Relaxed structures from a DFT study of Zn at the Σ5 (001) twist grain boundary in bcc Mo

They can include metastable forms and reference structures, such as a clean host or a free molecule. Learned potentials proposed many of the starting structures, and made any amorphous part.

A periodic cell (Mo163Zn), relaxed in r2SCAN with the first 32 atoms held:
164
Lattice="9.9636 0 0 0 9.9636 0 -1.9842 1.9842 26.1971" pbc="T T T"
Mo 8.542 0.077 0
Mo 5.398 1.915 0
Mo 3.56 5.059 0
Mo 0.416 6.897 0
Mo 2.547 2.244 0.391
Mo 6.412 4.729 0.389
Mo 7.529 7.226 0.391
Mo 1.431 9.711 0.389
Mo 3.637 0.346 1.726
Mo 0.344 1.646 1.73
Mo 8.619 5.328 1.726
Mo 5.326 6.629 1.73
Mo 7.367 2.426 1.924
Mo 4.48 3.487 1.946
Mo 1.596 4.55 1.923
Mo 2.384 7.408 1.924
Mo 9.462 8.469 1.946
Mo 6.578 9.532 1.923
Mo 4.986 2.981 24.251
Mo 1.066 5.079 24.274
Mo 3.925 5.868 24.273
Mo 0.004 7.963 24.251
Mo 6.049 10.062 24.274
Mo -1.057 10.85 24.273
Mo 1.845 2.138 24.471
Mo -1.837 3.827 24.467
Mo 6.827 7.12 24.471
Mo 3.145 8.81 24.467
Mo 6.228 4.914 25.808
Mo -1.239 6.03 25.807
Mo 1.246 9.896 25.808
Mo 3.743 11.012 25.807
Mo 8.487 0.493 3.418
Mo 5.457 1.495 3.411
Mo 2.484 2.45 3.401
Mo 9.463 3.484 3.408
Mo 6.478 4.519 3.396
Mo 3.506 5.475 3.415
Mo 0.475 6.476 3.411
Mo 7.466 7.432 3.401
Mo 4.481 8.466 3.409
Mo 1.497 9.501 3.395
Mo 3.484 0.485 4.947
Mo 0.49 1.5 4.949
Mo 5.475 6.482 4.944
Mo 7.465 2.484 4.986
Mo 4.484 3.483 5.005
Mo 1.497 4.477 4.99
Mo 8.469 5.467 4.951
Mo 2.485 7.467 4.999
Mo 9.464 8.463 5.002
Mo 6.475 9.461 4.999
Mo 5.474 1.482 6.55
Mo 9.464 3.486 6.545
Mo 6.466 4.481 6.54
Mo 3.486 5.468 6.549
Mo 0.494 6.471 6.542
Mo 4.485 8.459 6.543
Mo 1.493 9.462 6.537
Mo 2.487 2.485 6.556
Mo 7.471 7.469 6.558
Mo 8.474 10.452 6.562
Mo 0.489 1.488 8.093
Mo 7.472 2.483 8.107
Mo 1.484 4.474 8.145
Mo 8.456 5.475 8.103
Mo 5.48 6.468 8.089
Mo 2.499 7.459 8.149
Mo 3.478 10.453 8.103
Mo 4.485 3.464 8.154
Mo -0.501 8.454 8.161
Mo 6.475 9.467 8.155
Mo 0.479 6.464 9.641
Mo 5.46 1.484 9.679
Mo 2.494 2.509 9.72
Mo -0.482 3.475 9.682
Mo 6.455 4.481 9.677
Mo 3.478 5.394 9.68
Mo 7.484 7.514 9.729
Mo 4.508 8.472 9.659
Mo 1.467 9.446 9.661
Mo 8.445 10.398 9.727
Mo 0.488 1.497 11.138
Mo 5.438 6.47 11.133
Zn 2.598 7.479 11.136
Mo 7.565 2.552 11.164
Mo 8.343 5.404 11.183
Mo 3.341 10.35 11.182
Mo 4.665 3.31 11.396
Mo 1.306 4.703 11.381
Mo -0.185 8.265 11.434
Mo 6.238 9.627 11.395
Mo 7.464 7.738 12.647
Mo 2.43 2.78 12.675
Mo 3.514 5.27 12.662
Mo 8.499 10.185 12.663
Mo -0.381 3.007 13.109
Mo 6.366 4.976 13.123
Mo 1.259 10.05 13.246
Mo 4.785 7.91 13.259
Mo 6.744 2.062 13.475
Mo -0.754 5.915 13.479
Mo 1.785 7.07 13.527
Mo 4.192 10.922 13.462
Mo 4.845 3.136 14.817
Mo 1.151 4.869 14.809
Mo -0.109 8.097 14.826
Mo 6.1 9.835 14.812
Mo 1.942 1.922 15.021
Mo 7.981 3.985 15.021
Mo 4.064 6.058 15.03
Mo 6.955 6.893 15.02
Mo 2.995 8.973 14.971
Mo -0.948 11.045 15.018
Mo 6.943 1.993 16.491
Mo -0.002 3.006 16.506
Mo 2.996 3.991 16.503
Mo 6 4.967 16.51
Mo -0.952 5.979 16.504
Mo 1.972 6.979 16.501
Mo 4.983 7.989 16.512
Mo 7.975 8.97 16.494
Mo 1.009 9.95 16.515
Mo 4.025 10.958 16.489
Mo 4.977 2.988 18.038
Mo 1.011 4.98 18.043
Mo -0.003 7.976 18.042
Mo 5.995 9.962 18.042
Mo 2 1.988 18.09
Mo 7.976 3.981 18.093
Mo 3.993 5.982 18.087
Mo 6.982 6.969 18.09
Mo 2.997 8.967 18.079
Mo -0.987 10.962 18.081
Mo 6.976 1.991 19.638
Mo 0.005 2.989 19.647
Mo 2.995 3.981 19.644
Mo -0.988 5.978 19.648
Mo 1.997 6.977 19.639
Mo 4.987 7.971 19.65
Mo 7.977 8.962 19.64
Mo 3.99 10.958 19.644
Mo 5.989 4.977 19.653
Mo 1.006 9.96 19.655
Mo 1.99 1.99 21.248
Mo 4.988 2.986 21.192
Mo 1.003 4.983 21.201
Mo 3.991 5.971 21.209
Mo 6.971 6.972 21.247
Mo 0.005 7.968 21.195
Mo 3.006 8.961 21.248
Mo 5.984 9.965 21.2
Mo -0.991 10.953 21.206
Mo 7.987 3.979 21.25
Mo 6.977 2.007 22.779
Mo 0.006 2.985 22.787
Mo 2.998 3.958 22.784
Mo 6.021 4.982 22.799
Mo -1.029 5.968 22.797
Mo 1.995 6.989 22.778
Mo 4.986 7.967 22.788
Mo 7.98 8.941 22.783
Mo 1.04 9.963 22.801
Mo 3.953 10.95 22.796

A periodic cell (Mo163Zn), relaxed in r2SCAN with the first 32 atoms held:
164
Lattice="9.9636 0 0 0 9.9636 0 -1.9842 1.9842 26.1971" pbc="T T T"
Mo 8.542 0.077 0
Mo 5.398 1.915 0
Mo 3.56 5.059 0
Mo 0.416 6.897 0
Mo 2.547 2.244 0.391
Mo 6.412 4.729 0.389
Mo 7.529 7.226 0.391
Mo 1.431 9.711 0.389
Mo 3.637 0.346 1.726
Mo 0.344 1.646 1.73
Mo 8.619 5.328 1.726
Mo 5.326 6.629 1.73
Mo 7.367 2.426 1.924
Mo 4.48 3.487 1.946
Mo 1.596 4.55 1.923
Mo 2.384 7.408 1.924
Mo 9.462 8.469 1.946
Mo 6.578 9.532 1.923
Mo 4.986 2.981 24.251
Mo 1.066 5.079 24.274
Mo 3.925 5.868 24.273
Mo 0.004 7.963 24.251
Mo 6.049 10.062 24.274
Mo -1.057 10.85 24.273
Mo 1.845 2.138 24.471
Mo -1.837 3.827 24.467
Mo 6.827 7.12 24.471
Mo 3.145 8.81 24.467
Mo 6.228 4.914 25.808
Mo -1.239 6.03 25.807
Mo 1.246 9.896 25.808
Mo 3.743 11.012 25.807
Mo 8.488 0.496 3.421
Mo 5.457 1.498 3.411
Mo 2.484 2.454 3.396
Mo 9.465 3.489 3.408
Mo 6.48 4.523 3.395
Mo 3.507 5.479 3.419
Mo 0.475 6.481 3.411
Mo 7.466 7.436 3.4
Mo 4.483 8.471 3.408
Mo 1.498 9.504 3.396
Mo 0.495 1.507 4.944
Mo 8.47 5.472 4.946
Mo 5.478 6.489 4.949
Mo 3.488 0.492 4.959
Mo 7.468 2.491 4.991
Mo 4.485 3.489 4.997
Mo 1.499 4.485 4.998
Mo 2.49 7.475 4.987
Mo 9.469 8.469 5.007
Mo 6.481 9.466 4.995
Mo 5.475 1.497 6.542
Mo 2.492 2.496 6.54
Mo -0.491 3.49 6.545
Mo 6.476 4.484 6.54
Mo 4.482 8.472 6.543
Mo 1.49 9.476 6.538
Mo 3.492 5.479 6.563
Mo 0.497 6.487 6.55
Mo 7.468 7.475 6.554
Mo 8.47 10.458 6.566
Mo 0.492 1.499 8.088
Mo 7.481 2.491 8.11
Mo 4.493 3.491 8.147
Mo 8.465 5.483 8.101
Mo 5.482 6.48 8.093
Mo 2.497 7.477 8.109
Mo 3.477 10.471 8.143
Mo 1.492 4.5 8.152
Mo -0.498 8.46 8.159
Mo 6.479 9.474 8.159
Mo 5.497 1.504 9.643
Mo 2.496 2.571 9.676
Mo -0.477 3.485 9.683
Mo 6.46 4.491 9.676
Mo 3.483 5.456 9.721
Mo 0.515 6.483 9.68
Mo 7.494 7.53 9.723
Mo 4.511 8.484 9.669
Mo 1.469 9.458 9.655
Mo 8.455 10.415 9.733
Mo 0.541 1.496 11.134
Mo 5.49 6.468 11.138
Zn 3.378 10.451 11.137
Mo 7.595 2.561 11.18
Mo 8.374 5.412 11.167
Mo 2.633 7.574 11.178
Mo 4.664 3.269 11.374
Mo 1.317 4.654 11.397
Mo -0.261 8.302 11.394
Mo 6.168 9.659 11.433
Mo 8.478 10.192 12.65
Mo 2.463 2.694 12.664
Mo 3.547 5.188 12.681
Mo 7.442 7.742 12.664
Mo -0.389 2.995 13.115
Mo 6.369 4.954 13.104
Mo 4.718 7.885 13.236
Mo 1.195 10.018 13.265
Mo 6.736 2.052 13.479
Mo -0.757 5.906 13.478
Mo 1.791 7.01 13.461
Mo 4.2 10.862 13.529
Mo 4.832 3.095 14.813
Mo 1.141 4.825 14.813
Mo -0.118 8.093 14.816
Mo 6.092 9.829 14.823
Mo 1.918 1.905 15.031
Mo 7.966 3.981 15.022
Mo 4.044 6.044 15.02
Mo 6.931 6.88 15.019
Mo 2.989 8.957 14.972
Mo -0.972 11.034 15.02
Mo 6.936 1.985 16.5
Mo -0.017 2.997 16.506
Mo 2.987 3.972 16.503
Mo 5.986 4.957 16.512
Mo -0.96 5.971 16.496
Mo 1.958 6.97 16.485
Mo 4.974 7.979 16.511
Mo 7.971 8.957 16.495
Mo 1 9.939 16.518
Mo 4.012 10.949 16.505
Mo 4.971 2.983 18.04
Mo 1.005 4.975 18.04
Mo -0.012 7.966 18.039
Mo 5.986 9.952 18.046
Mo 1.992 1.978 18.095
Mo 7.971 3.978 18.094
Mo 3.986 5.972 18.082
Mo 6.973 6.962 18.088
Mo 2.986 8.955 18.08
Mo -0.996 10.954 18.082
Mo 6.971 1.985 19.64
Mo -0.001 2.982 19.647
Mo 2.99 3.973 19.644
Mo -0.994 5.971 19.647
Mo 1.992 6.968 19.635
Mo 4.981 7.964 19.65
Mo 7.971 8.956 19.64
Mo 3.985 10.95 19.648
Mo 5.983 4.971 19.654
Mo 1 9.951 19.656
Mo 1.985 1.985 21.249
Mo 4.983 2.982 21.194
Mo 0.998 4.979 21.2
Mo 3.986 5.966 21.207
Mo 6.967 6.968 21.246
Mo 0.001 7.964 21.194
Mo 3.002 8.956 21.248
Mo 5.98 9.961 21.203
Mo -0.996 10.948 21.208
Mo 7.983 3.975 21.25
Mo 6.975 2.005 22.78
Mo 0.004 2.981 22.788
Mo 2.996 3.956 22.784
Mo 6.02 4.979 22.8
Mo -1.03 5.966 22.798
Mo 1.993 6.987 22.778
Mo 4.984 7.963 22.788
Mo 7.977 8.938 22.783
Mo 1.038 9.96 22.8
Mo 3.951 10.947 22.796

A periodic cell (Mo163Zn), relaxed in r2SCAN with the first 32 atoms held:
164
Lattice="9.9636 0 0 0 9.9636 0 -1.9842 1.9842 26.1971" pbc="T T T"
Mo 8.542 0.077 0
Mo 5.398 1.915 0
Mo 3.56 5.059 0
Mo 0.416 6.897 0
Mo 2.547 2.244 0.391
Mo 6.412 4.729 0.389
Mo 7.529 7.226 0.391
Mo 1.431 9.711 0.389
Mo 3.637 0.346 1.726
Mo 0.344 1.646 1.73
Mo 8.619 5.328 1.726
Mo 5.326 6.629 1.73
Mo 7.367 2.426 1.924
Mo 4.48 3.487 1.946
Mo 1.596 4.55 1.923
Mo 2.384 7.408 1.924
Mo 9.462 8.469 1.946
Mo 6.578 9.532 1.923
Mo 4.986 2.981 24.251
Mo 1.066 5.079 24.274
Mo 3.925 5.868 24.273
Mo 0.004 7.963 24.251
Mo 6.049 10.062 24.274
Mo -1.057 10.85 24.273
Mo 1.845 2.138 24.471
Mo -1.837 3.827 24.467
Mo 6.827 7.12 24.471
Mo 3.145 8.81 24.467
Mo 6.228 4.914 25.808
Mo -1.239 6.03 25.807
Mo 1.246 9.896 25.808
Mo 3.743 11.012 25.807
Mo 8.49 0.493 3.418
Mo 5.458 1.496 3.416
Mo 2.484 2.452 3.401
Mo 9.465 3.486 3.413
Mo 6.48 4.521 3.396
Mo 3.506 5.476 3.419
Mo 0.475 6.479 3.415
Mo 7.466 7.435 3.403
Mo 4.481 8.467 3.409
Mo 1.499 9.501 3.4
Mo 3.488 0.486 4.948
Mo 0.495 1.503 4.947
Mo 8.471 5.467 4.947
Mo 5.476 6.485 4.946
Mo 7.469 2.488 4.985
Mo 4.485 3.485 4.998
Mo 1.5 4.481 4.994
Mo 2.487 7.47 4.99
Mo 9.467 8.466 5.004
Mo 6.481 9.463 4.995
Mo 2.492 2.486 6.549
Mo 6.475 4.486 6.539
Mo 4.486 8.466 6.544
Mo 1.492 9.465 6.549
Mo 5.479 1.492 6.556
Mo -0.493 3.483 6.551
Mo 3.49 5.475 6.565
Mo 0.496 6.475 6.556
Mo 7.473 7.472 6.559
Mo 8.474 10.453 6.558
Mo 0.499 1.495 8.107
Mo 7.472 2.485 8.11
Mo 4.483 3.473 8.147
Mo 8.464 5.475 8.107
Mo 5.479 6.47 8.1
Mo 2.497 7.467 8.121
Mo 3.483 10.457 8.111
Mo 1.497 4.488 8.151
Mo -0.487 8.456 8.161
Mo 6.481 9.465 8.153
Mo 5.477 1.488 9.686
Mo 2.494 2.517 9.695
Mo -0.471 3.476 9.687
Mo 6.464 4.475 9.671
Mo 3.49 5.427 9.725
Mo 0.5 6.462 9.693
Mo 7.488 7.505 9.706
Mo 4.514 8.462 9.683
Mo 1.478 9.463 9.693
Mo 8.466 10.417 9.702
Mo 0.521 1.51 11.179
Mo 7.577 2.544 11.17
Mo 8.368 5.398 11.174
Mo 5.489 6.473 11.153
Mo 2.622 7.531 11.198
Mo 3.384 10.392 11.191
Mo 4.631 3.328 11.342
Mo 1.369 4.647 11.368
Mo -0.326 8.308 11.382
Mo 6.314 9.622 11.382
Mo 2.442 2.766 12.712
Zn 3.602 5.289 12.651
Mo 7.426 7.724 12.706
Mo 8.53 10.218 12.706
Mo -0.472 3.127 13.044
Mo 6.411 4.882 13.055
Mo 4.586 7.964 13.127
Mo 1.399 9.91 13.141
Mo 6.718 2.064 13.485
Mo -0.752 5.923 13.48
Mo 1.767 7.029 13.478
Mo 4.242 10.912 13.483
Mo 4.83 3.15 14.83
Mo 1.13 4.845 14.833
Mo -0.126 8.11 14.829
Mo 6.128 9.807 14.81
Mo 1.929 1.889 14.999
Mo 7.965 3.991 15.036
Mo 6.925 6.882 15.023
Mo 2.99 8.968 15.017
Mo -0.937 11.064 15.021
Mo 4.023 6.062 15.058
Mo 6.934 1.991 16.485
Mo -0.004 3.014 16.502
Mo 2.987 3.984 16.503
Mo 5.974 4.972 16.505
Mo -0.957 5.984 16.493
Mo 1.969 6.967 16.501
Mo 4.968 7.979 16.495
Mo 7.966 8.966 16.5
Mo 1 9.946 16.506
Mo 4.025 10.964 16.487
Mo 4.974 2.997 18.04
Mo -0.009 7.975 18.038
Mo 5.992 9.967 18.038
Mo 1.995 1.99 18.082
Mo 7.971 3.987 18.095
Mo 1.006 4.981 18.052
Mo 3.986 5.983 18.093
Mo 6.972 6.97 18.09
Mo 2.992 8.967 18.089
Mo -0.994 10.964 18.077
Mo 6.972 1.992 19.633
Mo -0.001 2.99 19.644
Mo 2.991 3.982 19.642
Mo -0.994 5.979 19.645
Mo 1.993 6.977 19.64
Mo 4.986 7.975 19.643
Mo 7.975 8.965 19.639
Mo 3.987 10.96 19.642
Mo 5.983 4.978 19.653
Mo 1.002 9.962 19.651
Mo 1.986 1.992 21.247
Mo 4.984 2.988 21.193
Mo 1 4.985 21.203
Mo 3.989 5.973 21.213
Mo 6.968 6.974 21.248
Mo 0.003 7.97 21.194
Mo 3.002 8.962 21.249
Mo 5.98 9.967 21.201
Mo -0.995 10.954 21.205
Mo 7.985 3.98 21.251
Mo 6.975 2.008 22.775
Mo 0.003 2.984 22.785
Mo 2.996 3.958 22.782
Mo 6.019 4.982 22.8
Mo -1.031 5.968 22.795
Mo 1.993 6.989 22.779
Mo 4.986 7.967 22.785
Mo 7.978 8.941 22.781
Mo 1.038 9.963 22.797
Mo 3.952 10.949 22.794

A periodic cell (Mo163Zn), relaxed in r2SCAN with the first 32 atoms held:
164
Lattice="9.9636 0 0 0 9.9636 0 -1.9842 1.9842 26.1971" pbc="T T T"
Mo 8.542 0.077 0
Mo 5.398 1.915 0
Mo 3.56 5.059 0
Mo 0.416 6.897 0
Mo 2.547 2.244 0.391
Mo 6.412 4.729 0.389
Mo 7.529 7.226 0.391
Mo 1.431 9.711 0.389
Mo 3.637 0.346 1.726
Mo 0.344 1.646 1.73
Mo 8.619 5.328 1.726
Mo 5.326 6.629 1.73
Mo 7.367 2.426 1.924
Mo 4.48 3.487 1.946
Mo 1.596 4.55 1.923
Mo 2.384 7.408 1.924
Mo 9.462 8.469 1.946
Mo 6.578 9.532 1.923
Mo 4.986 2.981 24.251
Mo 1.066 5.079 24.274
Mo 3.925 5.868 24.273
Mo 0.004 7.963 24.251
Mo 6.049 10.062 24.274
Mo -1.057 10.85 24.273
Mo 1.845 2.138 24.471
Mo -1.837 3.827 24.467
Mo 6.827 7.12 24.471
Mo 3.145 8.81 24.467
Mo 6.228 4.914 25.808
Mo -1.239 6.03 25.807
Mo 1.246 9.896 25.808
Mo 3.743 11.012 25.807
Mo 8.487 0.495 3.422
Mo 5.455 1.498 3.415
Mo 2.482 2.454 3.401
Mo 9.462 3.487 3.409
Mo 6.477 4.523 3.398
Mo 3.505 5.478 3.419
Mo 0.474 6.481 3.416
Mo 7.463 7.437 3.4
Mo 4.48 8.47 3.414
Mo 1.498 9.505 3.396
Mo 0.493 1.506 4.946
Mo 8.468 5.472 4.945
Mo 5.475 6.488 4.948
Mo 3.486 0.489 4.951
Mo 7.465 2.492 4.987
Mo 4.481 3.486 5.001
Mo 1.497 4.484 4.99
Mo 2.485 7.474 4.987
Mo 9.463 8.47 5.002
Mo 6.478 9.467 4.997
Mo 9.464 3.486 6.544
Mo 6.469 4.49 6.546
Mo 1.49 9.47 6.54
Mo 5.475 1.496 6.555
Mo 2.489 2.491 6.558
Mo 3.486 5.479 6.557
Mo 0.49 6.478 6.556
Mo 7.467 7.476 6.55
Mo 4.483 8.471 6.554
Mo 8.469 10.457 6.566
Mo 0.493 1.501 8.101
Mo 7.474 2.494 8.114
Mo 1.493 4.495 8.145
Mo 8.466 5.485 8.104
Mo 5.473 6.475 8.107
Mo 2.491 7.476 8.118
Mo 3.477 10.465 8.113
Mo 4.481 3.478 8.152
Mo -0.503 8.466 8.155
Mo 6.465 9.475 8.159
Mo 5.478 1.506 9.692
Mo 2.488 2.54 9.721
Mo -0.486 3.493 9.677
Mo 6.449 4.492 9.682
Mo 3.483 5.45 9.7
Mo 0.501 6.481 9.687
Mo 7.475 7.514 9.698
Mo 4.501 8.469 9.699
Mo 1.464 9.47 9.678
Mo 8.454 10.425 9.71
Mo 0.49 1.495 11.154
Mo 7.573 2.568 11.172
Mo 8.364 5.422 11.172
Mo 5.457 6.458 11.181
Mo 2.593 7.539 11.189
Mo 3.357 10.401 11.198
Mo 1.35 4.64 11.344
Mo 4.61 3.318 11.364
Mo -0.336 8.309 11.378
Mo 6.307 9.623 11.385
Zn 2.378 2.676 12.649
Mo 3.538 5.199 12.715
Mo 7.413 7.713 12.703
Mo 8.519 10.207 12.709
Mo 6.455 4.84 13.047
Mo -0.429 3.087 13.053
Mo 4.578 8.026 13.135
Mo 1.398 9.965 13.129
Mo 6.736 2.046 13.478
Mo -0.733 5.905 13.486
Mo 1.743 7.018 13.479
Mo 4.214 10.904 13.483
Mo 4.856 3.121 14.837
Mo 1.156 4.815 14.827
Mo -0.142 8.12 14.816
Mo 6.112 9.818 14.825
Mo 7.984 3.975 15.037
Mo 4.056 6.077 14.998
Mo 6.922 6.864 15.02
Mo 2.996 8.962 15.018
Mo -0.94 11.046 15.024
Mo 1.961 1.905 15.057
Mo 6.941 1.98 16.49
Mo 0.011 2.993 16.5
Mo 2.999 3.979 16.503
Mo 5.989 4.952 16.508
Mo -0.949 5.973 16.489
Mo 1.96 6.963 16.484
Mo 4.985 7.982 16.5
Mo 7.982 8.962 16.5
Mo 1.017 9.948 16.5
Mo 4.017 10.961 16.506
Mo 4.979 2.984 18.048
Mo 1.01 4.968 18.043
Mo -0.008 7.962 18.035
Mo 5.993 9.954 18.041
Mo 2.001 1.977 18.1
Mo 7.979 3.974 18.096
Mo 3.992 5.971 18.075
Mo 6.981 6.961 18.085
Mo 2.994 8.957 18.089
Mo -0.985 10.954 18.083
Mo 6.977 1.984 19.637
Mo 0.006 2.983 19.647
Mo 2.996 3.974 19.642
Mo -0.99 5.972 19.642
Mo 1.996 6.967 19.634
Mo 4.988 7.964 19.645
Mo 7.976 8.954 19.639
Mo 1.003 9.949 19.649
Mo 3.99 10.95 19.65
Mo 5.99 4.972 19.65
Mo 4.987 2.981 21.195
Mo 1.002 4.979 21.2
Mo 3.99 5.966 21.207
Mo 6.972 6.968 21.245
Mo 0.007 7.963 21.193
Mo 3.007 8.955 21.249
Mo 5.984 9.96 21.201
Mo -0.991 10.947 21.208
Mo 1.988 1.985 21.252
Mo 7.987 3.974 21.251
Mo 6.976 2.005 22.778
Mo 0.005 2.982 22.788
Mo 2.998 3.958 22.782
Mo 6.022 4.98 22.798
Mo -1.028 5.966 22.794
Mo 1.995 6.987 22.777
Mo 4.987 7.964 22.784
Mo 7.979 8.939 22.781
Mo 1.04 9.96 22.798
Mo 3.954 10.947 22.797

A periodic cell (Mo163Zn), relaxed in r2SCAN with the first 32 atoms held:
164
Lattice="9.9636 0 0 0 9.9636 0 -1.9842 1.9842 26.1971" pbc="T T T"
Mo 8.542 0.077 0
Mo 5.398 1.915 0
Mo 3.56 5.059 0
Mo 0.416 6.897 0
Mo 2.547 2.244 0.391
Mo 6.412 4.729 0.389
Mo 7.529 7.226 0.391
Mo 1.431 9.711 0.389
Mo 3.637 0.346 1.726
Mo 0.344 1.646 1.73
Mo 8.619 5.328 1.726
Mo 5.326 6.629 1.73
Mo 7.367 2.426 1.924
Mo 4.48 3.487 1.946
Mo 1.596 4.55 1.923
Mo 2.384 7.408 1.924
Mo 9.462 8.469 1.946
Mo 6.578 9.532 1.923
Mo 4.986 2.981 24.251
Mo 1.066 5.079 24.274
Mo 3.925 5.868 24.273
Mo 0.004 7.963 24.251
Mo 6.049 10.062 24.274
Mo -1.057 10.85 24.273
Mo 1.845 2.138 24.471
Mo -1.837 3.827 24.467
Mo 6.827 7.12 24.471
Mo 3.145 8.81 24.467
Mo 6.228 4.914 25.808
Mo -1.239 6.03 25.807
Mo 1.246 9.896 25.808
Mo 3.743 11.012 25.807
Mo 8.488 0.495 3.421
Mo 5.456 1.496 3.413
Mo 2.482 2.453 3.402
Mo 9.464 3.485 3.412
Mo 6.48 4.521 3.397
Mo 3.506 5.474 3.417
Mo 0.475 6.479 3.413
Mo 7.465 7.436 3.398
Mo 4.481 8.468 3.41
Mo 1.496 9.504 3.398
Mo 3.485 0.49 4.95
Mo 5.475 6.486 4.944
Mo 0.493 1.503 4.969
Mo 7.47 2.488 4.99
Mo 4.482 3.486 5.008
Mo 1.497 4.481 4.998
Mo 8.467 5.468 4.953
Mo 2.486 7.474 4.993
Mo 9.464 8.468 5.005
Mo 6.48 9.463 5.002
Mo -0.492 3.483 6.545
Mo 6.478 4.484 6.543
Mo 0.493 6.476 6.544
Mo 4.479 8.468 6.548
Mo 1.486 9.471 6.54
Mo 5.476 1.494 6.554
Mo 2.488 2.488 6.558
Mo 3.492 5.467 6.561
Mo 7.467 7.479 6.553
Mo 8.473 10.457 6.566
Mo 7.479 2.489 8.116
Mo 8.456 5.478 8.103
Mo 5.478 6.476 8.095
Mo 2.5 7.471 8.11
Mo 3.475 10.461 8.108
Mo 0.495 1.494 8.171
Mo 4.493 3.478 8.159
Mo 1.495 4.498 8.162
Mo -0.5 8.449 8.164
Mo 6.465 9.469 8.157
Mo 0.497 6.475 9.644
Mo 5.479 1.493 9.673
Mo 2.53 2.55 9.713
Mo -0.478 3.507 9.659
Mo 6.46 4.474 9.683
Mo 3.479 5.435 9.718
Mo 7.48 7.512 9.714
Mo 4.499 8.475 9.69
Mo 1.473 9.441 9.653
Mo 8.427 10.397 9.719
Zn 0.5 1.49 11.115
Mo 5.48 6.474 11.141
Mo 7.644 2.543 11.167
Mo 8.356 5.4 11.187
Mo 2.6 7.545 11.183
Mo 3.314 10.404 11.169
Mo 4.722 3.29 11.404
Mo 1.249 4.726 11.42
Mo -0.252 8.221 11.42
Mo 6.238 9.658 11.407
Mo 2.394 2.757 12.603
Mo 8.565 10.193 12.605
Mo 3.544 5.187 12.672
Mo 7.417 7.763 12.67
Mo -0.286 2.993 13.233
Mo 6.329 4.989 13.165
Mo 4.639 7.959 13.163
Mo 1.278 9.964 13.243
Mo 6.772 2.038 13.455
Mo -0.785 5.941 13.481
Mo 1.789 7.012 13.479
Mo 4.192 10.914 13.457
Mo 4.857 3.104 14.815
Mo 1.122 4.838 14.809
Mo -0.119 8.108 14.814
Mo 6.108 9.843 14.81
Mo 1.945 1.909 15
Mo 7.972 3.978 14.994
Mo 4.039 6.056 15.019
Mo 6.927 6.889 15.019
Mo 2.995 8.973 14.992
Mo -0.945 11.038 14.999
Mo 6.946 1.984 16.484
Mo -0.008 3.001 16.504
Mo 2.991 3.98 16.492
Mo 5.985 4.958 16.503
Mo -0.96 5.974 16.497
Mo 1.963 6.973 16.492
Mo 4.981 7.988 16.498
Mo 7.975 8.965 16.492
Mo 1.009 9.946 16.509
Mo 4.021 10.962 16.488
Mo 4.976 2.987 18.036
Mo 1.01 4.977 18.038
Mo -0.008 7.971 18.035
Mo 5.989 9.959 18.039
Mo 1.996 1.983 18.081
Mo 7.974 3.981 18.083
Mo 3.993 5.973 18.077
Mo 6.976 6.969 18.084
Mo 2.992 8.96 18.082
Mo -0.991 10.959 18.073
Mo 6.975 1.989 19.634
Mo 0.002 2.985 19.645
Mo 2.992 3.978 19.638
Mo 5.986 4.974 19.65
Mo -0.992 5.973 19.644
Mo 1.993 6.972 19.635
Mo 4.984 7.968 19.644
Mo 7.974 8.958 19.638
Mo 3.99 10.956 19.642
Mo 1.004 9.957 19.651
Mo 1.988 1.988 21.244
Mo 4.986 2.984 21.191
Mo 7.985 3.977 21.246
Mo 1 4.981 21.197
Mo 3.988 5.969 21.204
Mo 6.97 6.971 21.244
Mo 0.004 7.966 21.19
Mo 3.004 8.958 21.246
Mo 5.982 9.963 21.198
Mo -0.993 10.951 21.204
Mo 6.976 2.007 22.777
Mo 0.004 2.982 22.785
Mo 2.997 3.958 22.782
Mo 6.02 4.98 22.798
Mo -1.029 5.966 22.795
Mo 1.994 6.987 22.777
Mo 4.986 7.965 22.786
Mo 7.979 8.94 22.782
Mo 1.039 9.961 22.798
Mo 3.953 10.948 22.795
